Relaxed structures from a DFT study of an adlayer of CO on Si-terminated Mo3Si(110)

They can include metastable forms and reference structures, such as a clean host or a free molecule. Learned potentials proposed many of the starting structures, and made any amorphous part.

A slab (C18Mo48O18Si24), relaxed in rev-vdW-DF2 with the first 32 atoms held:
108
Lattice="11.9807 0 0 -3.9936 11.2955 0 0 0 22.5" pbc="T T F"
Si 5.99 0 6
Si 9.984 1.412 6
Si 1.997 2.824 6
Si 5.99 4.236 6
Si -1.997 5.648 6
Si 1.997 7.06 6
Si 5.99 8.472 6
Si -1.997 9.884 6
Mo 0.499 0.706 6.865
Mo 3.494 0.706 6.865
Mo -0.499 3.53 6.865
Mo 8.486 3.53 6.865
Mo 4.493 6.354 6.865
Mo 7.488 6.354 6.865
Mo 0.499 9.178 6.865
Mo 3.494 9.178 6.865
Mo 7.987 0.706 7.729
Mo 5.99 2.118 7.729
Mo 3.994 3.53 7.729
Mo 1.997 4.942 7.729
Mo 0 6.354 7.729
Mo -1.997 7.766 7.729
Mo 7.987 9.178 7.729
Mo 5.99 10.589 7.729
Mo 1.498 2.118 8.594
Mo 10.483 2.118 8.594
Mo 6.489 4.942 8.594
Mo 9.485 4.942 8.594
Mo 2.496 7.766 8.594
Mo 5.491 7.766 8.594
Mo -1.498 10.589 8.594
Mo 1.498 10.589 8.594
Si -0.001 0.01 9.445
Si 3.977 1.423 9.441
Si 7.998 2.802 9.434
Si 8.021 7.08 9.427
Si 0.004 8.454 9.432
Si 3.986 9.891 9.448
Si -0.003 4.234 9.456
Si 3.981 5.649 9.453
Mo 9.398 0.61 10.342
Mo 5.454 3.51 10.315
Mo 2.499 3.619 10.317
Mo 1.46 6.288 10.346
Mo -1.426 6.385 10.309
Mo -2.493 9.142 10.323
Mo 6.519 9.237 10.34
Mo 6.529 0.753 10.376
Mo 6.037 6.366 11.04
Mo -0.038 10.587 11.048
Mo -0.041 2.093 11.109
Mo 8.06 4.944 11.076
Mo 4.01 7.792 11.108
Mo 2.002 9.193 11.111
Mo 10.008 3.501 11.155
Mo 1.993 0.733 11.251
Mo 4.46 2.008 12.244
Mo 7.603 2.307 12.193
Mo 7.519 10.764 12.203
Mo 8.401 7.63 12.336
Mo -0.399 7.928 12.303
Mo 3.695 5.128 12.366
Mo 0.43 4.786 12.613
Si 9.941 1.392 12.745
Si 2.128 3.024 12.703
Si 6.031 4.177 12.742
Si -1.966 5.623 12.735
Si 5.797 0.091 12.787
C 7.362 5.937 12.843
Si 1.9 6.945 12.781
Si 6.149 8.57 12.769
Si -2.089 9.906 12.807
Mo 4.248 10.463 12.774
C 4.808 6.747 12.863
C 3.128 8.78 12.947
C 0.527 9.626 12.893
C 2.46 1.311 13.218
C 0.041 3.27 13.832
O 6.879 5.297 13.894
O 5.332 7.391 13.876
O 2.639 8.046 13.946
O 0.969 10.274 13.951
C 7.45 2.739 14.139
C 4.686 2.014 14.23
C 7.61 10.758 14.201
C -0.435 7.822 14.302
C 8.315 7.754 14.334
C 3.835 5.056 14.358
C 3.369 11.278 14.376
O 2.35 0.786 14.468
C 9.692 5.12 14.534
C 0.795 5.312 14.492
C 4.964 9.757 14.507
C -1.689 10.668 14.57
C 9.8 1.467 14.657
O -0.049 2.606 14.797
O 7.384 2.991 15.273
O 4.728 2.024 15.383
O 7.626 10.758 15.36
O 7.007 0.21 15.464
O 3.957 5.059 15.504
O -0.44 7.76 15.45
O 8.23 7.76 15.484
O 9.693 4.815 15.637
O 1.008 5.444 15.621
O 5.172 9.48 15.609
O -1.628 10.17 15.651
O 9.593 1.452 15.779

A slab (C18Mo48O18Si24), relaxed in rev-vdW-DF2 with the first 32 atoms held:
108
Lattice="11.9807 0 0 -3.9936 11.2955 0 0 0 22.5" pbc="T T F"
Si 5.99 0 6
Si 9.984 1.412 6
Si 1.997 2.824 6
Si 5.99 4.236 6
Si -1.997 5.648 6
Si 1.997 7.06 6
Si 5.99 8.472 6
Si -1.997 9.884 6
Mo 0.499 0.706 6.865
Mo 3.494 0.706 6.865
Mo -0.499 3.53 6.865
Mo 8.486 3.53 6.865
Mo 4.493 6.354 6.865
Mo 7.488 6.354 6.865
Mo 0.499 9.178 6.865
Mo 3.494 9.178 6.865
Mo 7.987 0.706 7.729
Mo 5.99 2.118 7.729
Mo 3.994 3.53 7.729
Mo 1.997 4.942 7.729
Mo 0 6.354 7.729
Mo -1.997 7.766 7.729
Mo 7.987 9.178 7.729
Mo 5.99 10.589 7.729
Mo 1.498 2.118 8.594
Mo 10.483 2.118 8.594
Mo 6.489 4.942 8.594
Mo 9.485 4.942 8.594
Mo 2.496 7.766 8.594
Mo 5.491 7.766 8.594
Mo -1.498 10.589 8.594
Mo 1.498 10.589 8.594
Si -0.001 0.009 9.445
Si 3.977 1.423 9.441
Si 7.998 2.802 9.434
Si 8.021 7.081 9.427
Si 0.004 8.454 9.431
Si 3.986 9.891 9.448
Si -0.003 4.234 9.456
Si 3.981 5.649 9.453
Mo 9.398 0.61 10.342
Mo 5.453 3.51 10.315
Mo 2.499 3.619 10.317
Mo 1.46 6.288 10.346
Mo -1.426 6.385 10.309
Mo -2.493 9.142 10.323
Mo 6.519 9.237 10.34
Mo 6.528 0.753 10.375
Mo 6.037 6.366 11.04
Mo -0.039 10.587 11.048
Mo -0.041 2.093 11.109
Mo 8.06 4.944 11.076
Mo 4.01 7.792 11.108
Mo 2.001 9.194 11.111
Mo 10.008 3.502 11.155
Mo 1.993 0.734 11.251
Mo 4.459 2.009 12.244
Mo 7.603 2.306 12.192
Mo 7.518 10.764 12.204
Mo 8.401 7.63 12.336
Mo -0.399 7.929 12.304
Mo 3.695 5.129 12.365
Mo 0.431 4.787 12.614
Si 9.941 1.393 12.746
Si 2.128 3.025 12.703
Si 6.03 4.177 12.741
Si -1.966 5.624 12.735
Si 5.796 0.092 12.787
C 7.362 5.937 12.843
Si 1.9 6.945 12.781
Si 6.149 8.57 12.77
Si -2.089 9.907 12.807
Mo 4.247 10.463 12.775
C 4.809 6.747 12.862
C 3.128 8.779 12.947
C 0.527 9.626 12.894
C 2.459 1.312 13.218
C 0.045 3.271 13.834
O 6.878 5.296 13.893
O 5.333 7.39 13.876
O 2.639 8.046 13.946
O 0.969 10.275 13.951
C 7.454 2.741 14.138
C 4.687 2.016 14.229
C 7.605 10.75 14.203
C -0.437 7.822 14.302
C 8.315 7.752 14.334
C 3.835 5.057 14.357
C 3.371 11.283 14.376
O 2.349 0.787 14.468
C 9.694 5.122 14.535
C 0.796 5.315 14.493
C 4.955 9.753 14.509
C -1.69 10.669 14.571
C 9.805 1.47 14.658
O -0.044 2.606 14.799
O 7.391 2.993 15.271
O 4.731 2.027 15.383
O 7.619 10.745 15.361
O 7.009 0.217 15.464
O 3.957 5.062 15.503
O -0.444 7.759 15.451
O 8.23 7.755 15.485
O 9.697 4.817 15.637
O 1.01 5.447 15.622
O 5.159 9.474 15.611
O -1.627 10.172 15.652
O 9.604 1.451 15.781
